Relaxed surfaces of MnTcO3 (Pnma)

Miller indices refer to the conventional cell with roughly a = 5.4 Å, b = 7.5 Å, c = 5.2 Å. A slab's termination, or an adsorbate's site, needn't be the most stable one. Unless it was free, the lattice is the bulk crystal's, which may come from another functional.

A (010) slab (8 Mn, 24 O and 8 Tc atoms), relaxed in r2SCAN+U with the first 14 atoms held:
40
Lattice="5.2554 0 0 0 5.3634 0 0 0 28.2809" pbc="T T F"
Tc 0 0 11.53
Tc 2.628 2.682 11.53
O 0.972 1.665 12.029
O 1.656 4.347 12.029
Mn 2.571 0.295 13.437
O 3.284 2.345 13.437
Mn 0.057 2.977 13.437
O 4.599 5.027 13.437
O 0.972 1.665 14.844
O 1.656 4.347 14.844
Tc 0 0 15.343
Tc 2.628 2.682 15.343
O 3.599 1.017 15.841
O 4.284 3.698 15.841
O 1.045 1.627 7.301
O 1.584 4.309 7.301
Tc 0.111 0.032 7.808
Tc 2.517 2.714 7.808
O 3.697 1.151 8.222
O 4.187 3.833 8.222
Mn 5.113 2.434 9.505
Mn 2.771 5.116 9.505
O 0.71 0.362 9.645
O 1.918 3.043 9.645
O 3.603 1.021 11.022
O 4.28 3.703 11.022
O 0.662 0.329 17.249
Mn 5.209 2.351 17.207
O 1.966 3.011 17.249
Mn 2.675 5.033 17.207
O 3.566 0.912 18.674
O 4.318 3.593 18.674
Tc 2.619 2.617 19.187
Tc 0.009 5.299 19.187
O 0.958 1.605 19.762
O 1.67 4.287 19.762
Mn 2.779 0.305 20.826
Mn 5.104 2.987 20.826
O 3.226 2.266 21.027
O 4.658 4.948 21.027

A (140) slab (24 Mn, 72 O and 24 Tc atoms), relaxed in r2SCAN+U:
120
Lattice="5.2554 0 0 0 22.7682 0 0 0 24.5763" pbc="T T F"
O 0.287 18.786 6.768
O 5.208 7.13 6.86
O 3.642 21.276 7.067
O 4.549 14.161 7.255
O 0.746 3.508 7.522
O 1.023 10.26 7.473
Tc 5.115 20.322 7.527
Mn 2.568 2.738 7.585
Tc 5.181 8.737 7.572
Mn 2.695 14.745 7.673
O 3.454 9.443 7.904
O 4.083 1.35 7.951
Mn 0.193 5.455 8.085
O 3.238 16.71 8.1
Tc 2.726 22.734 8.124
Mn 5.199 17.223 8.208
Tc 2.515 11.188 8.276
O 1.69 12.976 8.264
O 1.163 21.375 8.311
O 2.097 6.057 8.527
Tc 5.221 13.741 8.936
O 3.673 3.77 8.968
O 4.226 12.014 9.043
O 0.996 15.573 8.981
O 4.472 19.312 9.041
O 1.591 1.288 9.118
Tc 0.008 2.575 9.084
Mn 2.679 7.893 9.113
O 0.705 8.552 9.39
Mn 2.555 19.908 9.507
O 4.4 6.165 9.908
O 3.614 14.661 9.893
Tc 2.617 16.412 9.909
O 1.551 18.162 9.891
O 3.397 21.804 9.999
Tc 2.691 5.115 10.095
Mn 5.207 10.479 10.054
O 1.1 3.814 10.226
O 1.97 11.024 10.17
Mn 0.148 22.443 10.188
O 4.584 1.558 10.8
O 3.643 8.716 10.782
Mn 2.691 12.981 10.772
O 4.264 17.228 10.753
Tc 0.005 18.915 10.925
Mn 2.572 2.193 10.999
Tc 0.016 7.556 11.049
O 0.664 13.53 11.025
O 1.011 20.684 10.992
O 1.666 6.406 11.229
Mn 5.175 15.458 11.551
O 3.578 19.705 11.734
O 3.345 4.067 11.814
O 4.285 11.21 11.756
O 1.679 0.456 11.856
Mn 0.112 4.733 11.915
Tc 2.658 10.061 11.894
O 1.935 16.099 11.885
Tc 2.667 21.463 11.879
O 0.988 8.963 12.041
O 3.615 13.732 12.544
Tc 0.04 1.232 12.707
O 4.562 6.596 12.699
Tc 0.03 12.634 12.691
Mn 2.74 17.961 12.671
O 4.307 22.238 12.729
O 0.952 2.989 12.85
O 1.657 11.485 12.829
O 0.717 18.628 12.771
Mn 2.547 7.236 13.035
O 4.294 16.289 13.356
Tc 2.643 15.139 13.536
O 3.639 2.011 13.592
O 3.292 9.165 13.56
Mn 5.199 20.502 13.589
Tc 2.632 3.779 13.661
O 1.636 5.466 13.832
Mn 0.063 9.714 13.813
O 1.015 13.979 13.803
O 1.956 21.137 13.786
Mn 2.777 0.252 14.399
O 4.598 11.671 14.415
O 3.728 18.882 14.359
Mn 2.579 12.216 14.531
Tc 0.063 17.579 14.49
O 0.77 0.89 14.586
O 4.179 4.532 14.694
Tc 5.244 6.282 14.676
O 0.986 8.034 14.692
O 1.773 16.53 14.677
Mn 5.182 2.786 15.081
O 3.332 14.142 15.195
O 1.844 3.381 15.544
O 1.598 10.68 15.542
Mn 0.051 14.801 15.472
Tc 2.636 20.12 15.502
O 4.216 21.409 15.468
O 3.623 7.122 15.603
Tc 2.593 8.953 15.649
O 1.044 18.925 15.617
O 4.725 16.637 16.058
O 3.794 1.324 16.272
O 4.318 9.718 16.321
Tc 5.142 11.506 16.309
Mn 2.571 5.472 16.378
O 0.61 5.984 16.485
Mn 2.821 17.24 16.501
Tc 0.098 22.73 16.464
O 1.455 21.344 16.634
O 0.826 13.252 16.681
Mn 0.066 7.949 16.912
Tc 2.553 13.958 17.013
Mn 5.195 19.958 16.999
Tc 2.488 2.374 17.061
O 3.65 12.435 17.112
O 3.374 19.187 17.063
O 1.921 8.533 17.33
O 1.018 1.415 17.521
O 2.58 15.565 17.725
O 2.913 3.911 17.817

A (120) slab (16 Mn, 48 O and 16 Tc atoms), relaxed in r2SCAN+U:
80
Lattice="5.2554 0 0 0 13.1604 0 0 0 26.4326" pbc="T T F"
O 0.258 7.568 6.68
O 5.052 0.819 6.81
O 3.43 5.085 7.647
Mn 5.223 12.079 7.603
O 3.969 10.283 7.727
Tc 5.155 2.188 7.917
Mn 0.06 5.724 7.86
Tc 5.162 8.802 7.854
O 1.943 12.271 8.014
O 1 3.739 8.122
O 3.547 2.547 8.911
O 1.255 9.529 9.083
Mn 2.586 0.724 9.241
Tc 2.657 4.336 9.162
O 4.535 7.484 9.206
Tc 2.697 10.968 9.227
O 4.238 12.267 9.441
O 0.634 1.403 9.625
O 1.543 6.048 9.583
Mn 2.565 7.868 9.699
O 4.248 4.898 10.327
O 3.41 9.615 10.692
O 1.58 11.88 10.669
Mn 5.215 3.087 10.799
Tc 5.25 6.537 10.842
Tc 5.234 13.123 10.939
O 1.965 3.507 11.096
Mn 0.182 10.073 11.076
O 3.519 0.95 11.188
O 1.041 8.169 11.445
O 3.582 7.077 11.827
Mn 2.694 5.16 12.211
O 0.97 0.98 12.321
O 4.631 11.716 12.275
Tc 2.699 8.75 12.441
Tc 2.597 2.141 12.468
O 4.258 3.239 12.635
O 0.657 5.686 12.569
Mn 2.613 12.291 12.579
O 1.728 10.396 13.013
O 4.357 9.242 13.439
O 1.629 3.23 13.821
O 3.284 0.785 13.887
Mn 5.242 7.344 13.87
Tc 5.226 4.331 13.987
Tc 0.073 10.886 14.015
O 3.598 5.49 14.13
Mn 0.066 1.314 14.241
O 2.004 7.92 14.178
O 0.954 12.56 14.63
O 3.669 11.464 15.019
O 0.893 5.521 15.265
O 4.593 2.965 15.359
Mn 2.815 9.556 15.385
Tc 2.608 6.51 15.512
Tc 2.622 13.095 15.613
Mn 2.588 3.387 15.657
O 4.208 7.754 15.779
O 0.788 10.024 15.757
O 1.622 1.574 16.133
O 3.266 5.073 16.826
Mn 5.187 11.766 16.76
O 4.167 0.428 16.876
O 1.614 7.367 17.008
Mn 5.217 5.756 17.212
Tc 0.075 8.672 17.221
Tc 0.03 2.142 17.294
O 1.893 12.161 17.262
O 3.894 10.103 17.38
O 0.922 3.93 17.541
O 3.63 2.746 18.333
O 4.577 7.371 18.44
Tc 2.528 4.298 18.536
Mn 2.689 0.772 18.59
Tc 2.561 10.866 18.608
O 1.358 9.379 18.694
O 0.8 1.397 18.813
Mn 2.6 7.572 18.839
O 2.422 5.67 19.638
O 2.917 12.077 19.796

A (101) slab (12 Mn, 36 O and 12 Tc atoms, net moment 1.5 μB), relaxed in r2SCAN+U:
60
Lattice="7.509 0 0 0 7.6244 0 0 0 26.1959" pbc="T T F"
O 7.346 4.307 7.458
O 7.346 7.129 7.458
Mn 1.401 5.718 7.554
Mn 6.056 5.718 7.835
O 0.569 1.906 8.718
O 2.079 4.289 8.892
O 2.079 7.147 8.892
O 4.489 5.718 9.038
Tc 0.182 0.146 9.263
Tc 0.182 3.666 9.263
Tc 3.893 0.044 9.486
Tc 3.893 3.768 9.486
O 3.301 1.906 9.645
O 5.786 0.476 9.758
O 5.786 3.336 9.758
O 7.389 5.718 9.881
Mn 1.786 5.718 10.9
Mn 5.666 5.718 11.04
O 0.647 0.505 11.212
O 0.647 3.307 11.212
O 3.448 4.358 11.263
O 3.448 7.079 11.263
Mn 6.092 1.906 11.35
Mn 2.199 1.906 11.499
O 4.2 1.906 12.369
O 5.866 4.307 12.604
O 5.866 7.129 12.604
O 0.927 5.718 12.841
Tc 0.229 0 13.098
Tc 3.984 0 13.098
Tc 0.229 3.812 13.098
Tc 3.984 3.812 13.098
O 7.04 1.906 13.355
O 2.101 0.495 13.592
O 2.101 3.317 13.592
O 3.767 5.718 13.827
Mn 5.768 5.718 14.697
Mn 1.875 5.718 14.845
O 4.519 0.545 14.933
O 4.519 3.267 14.933
O 7.32 4.317 14.984
O 7.32 7.12 14.984
Mn 2.301 1.906 15.156
Mn 6.181 1.906 15.296
O 0.578 1.906 16.315
O 2.181 4.288 16.438
O 2.181 7.148 16.438
O 4.666 5.718 16.55
Tc 4.074 3.856 16.71
Tc 4.074 7.58 16.71
Tc 0.277 3.958 16.933
Tc 0.277 7.479 16.933
O 3.478 1.906 17.158
O 5.888 0.477 17.303
O 5.888 3.335 17.303
O 7.398 5.718 17.478
Mn 1.911 1.906 18.361
Mn 6.566 1.906 18.642
O 0.621 0.495 18.738
O 0.621 3.317 18.738

A (010) slab (32 Mn, 96 O and 32 Tc atoms), relaxed in r2SCAN+U:
160
Lattice="5.2554 0 0 0 21.4536 0 0 0 29.6888" pbc="T T F"
O 1.965 8.501 7.222
O 0.427 0.317 7.302
O 2.114 3.014 7.287
O 0.634 5.722 7.263
Mn 0.131 7.674 7.449
Mn 0.25 2.345 7.501
Mn 2.51 4.979 7.478
Mn 2.638 10.32 7.572
O 4.273 9.13 8.429
O 3.611 11.829 8.402
O 3.604 6.419 8.483
O 4.352 3.698 8.555
O 4.24 14.52 8.671
O 3.635 17.173 8.74
O 4.188 19.833 8.703
O 3.618 1.003 8.893
Tc 0.002 10.839 9.043
Tc 5.216 21.414 8.978
Tc 2.681 2.672 9.148
Tc 0.013 5.383 9.099
Tc 2.623 8.064 9.08
Tc 2.73 13.486 9.163
Tc 5.148 16.127 9.223
Tc 2.724 18.781 9.225
O 1.701 9.789 9.539
O 1.044 12.409 9.5
O 0.976 1.698 9.596
O 1.717 4.426 9.605
O 0.927 7.122 9.587
O 1.598 15.032 9.605
O 1.032 17.709 9.628
O 1.535 20.404 9.633
Mn 2.584 0.277 10.93
Mn 0.134 13.689 10.925
O 4.605 4.99 11.034
O 3.283 7.678 10.995
O 3.331 13.052 10.973
O 4.54 15.744 11.043
Mn 2.483 16.395 10.954
Mn 0.121 19.105 10.967
O 3.282 2.349 11.111
Mn 0.055 2.942 11.051
Mn 2.591 5.641 11.103
Mn 0.038 8.375 11.069
O 4.557 10.376 11.054
Mn 2.544 11.008 11.07
O 3.315 18.44 11.063
O 4.6 21.098 11.08
O 0.971 6.994 12.417
O 1.614 9.664 12.402
O 0.989 12.362 12.355
O 1.636 15.064 12.39
O 0.965 17.753 12.428
O 1.671 20.438 12.444
O 0.964 1.656 12.469
O 1.644 4.32 12.469
Tc 5.248 5.336 12.938
Tc 2.616 8.024 12.917
Tc 5.23 10.714 12.929
Tc 2.617 13.412 12.912
Tc 5.248 16.091 12.944
Tc 5.245 21.438 12.934
Tc 2.619 2.654 12.975
Tc 2.618 18.777 12.963
O 3.591 6.367 13.418
O 4.262 9.05 13.424
O 3.578 11.738 13.397
O 4.275 14.417 13.413
O 3.618 1.021 13.497
O 4.26 3.703 13.485
O 3.598 17.103 13.454
O 4.263 19.787 13.484
Mn 2.688 5.052 14.84
Mn 5.182 7.737 14.837
O 1.957 8.359 14.825
Mn 2.679 10.423 14.844
O 0.666 11.058 14.82
Mn 5.179 13.088 14.834
O 1.954 13.731 14.785
Mn 2.688 15.779 14.849
O 0.653 16.412 14.834
Mn 2.679 21.149 14.845
O 0.666 0.331 14.869
Mn 5.179 2.361 14.855
O 1.954 3.004 14.904
O 0.653 5.685 14.854
Mn 5.182 18.464 14.852
O 1.957 19.086 14.863
O 3.598 6.376 16.235
O 4.263 9.06 16.205
O 3.618 11.748 16.191
O 4.26 14.43 16.204
O 3.578 1.011 16.292
O 4.275 3.691 16.276
O 3.591 17.094 16.27
O 4.262 19.777 16.265
Tc 5.248 5.364 16.745
Tc 2.618 8.05 16.726
Tc 2.619 13.381 16.714
Tc 2.617 2.685 16.777
Tc 5.245 10.711 16.755
Tc 5.248 16.063 16.751
Tc 2.616 18.751 16.772
Tc 5.23 21.441 16.76
O 1.671 9.712 17.245
O 0.964 12.383 17.219
O 1.644 15.047 17.22
O 0.989 1.635 17.334
O 1.636 4.337 17.299
O 0.965 7.026 17.261
O 0.971 17.721 17.272
O 1.614 20.391 17.286
Mn 2.544 0.281 18.619
O 4.54 5.017 18.646
O 3.315 7.714 18.626
O 4.6 10.371 18.609
O 3.282 13.075 18.578
Mn 0.055 13.668 18.638
Mn 2.591 16.368 18.586
Mn 0.038 19.101 18.619
O 4.557 21.102 18.635
O 3.331 2.325 18.716
Mn 2.483 5.669 18.735
Mn 0.121 8.378 18.722
O 4.605 15.716 18.655
O 3.283 18.405 18.694
Mn 0.134 2.962 18.764
Mn 2.584 11.004 18.759
O 1.598 4.306 20.084
O 1.032 6.983 20.061
O 1.535 9.677 20.055
O 0.976 12.424 20.093
O 1.717 15.152 20.084
O 0.927 17.849 20.102
O 1.701 20.515 20.15
O 1.044 1.682 20.189
Tc 2.73 2.759 20.526
Tc 5.148 5.4 20.465
Tc 2.724 8.054 20.464
Tc 2.681 13.399 20.541
Tc 0.002 0.113 20.646
Tc 0.013 16.11 20.589
Tc 2.623 18.79 20.609
Tc 5.216 10.687 20.711
O 3.618 11.729 20.796
O 3.635 6.446 20.949
O 4.24 3.793 21.017
O 4.188 9.106 20.986
O 4.352 14.425 21.134
O 3.604 17.145 21.206
O 3.611 1.102 21.287
O 4.273 19.857 21.26
Mn 2.638 21.047 22.117
Mn 0.25 13.072 22.187
Mn 2.51 15.706 22.21
Mn 0.131 18.401 22.24
O 0.427 11.044 22.387
O 2.114 13.741 22.402
O 0.634 16.449 22.426
O 1.965 19.228 22.467
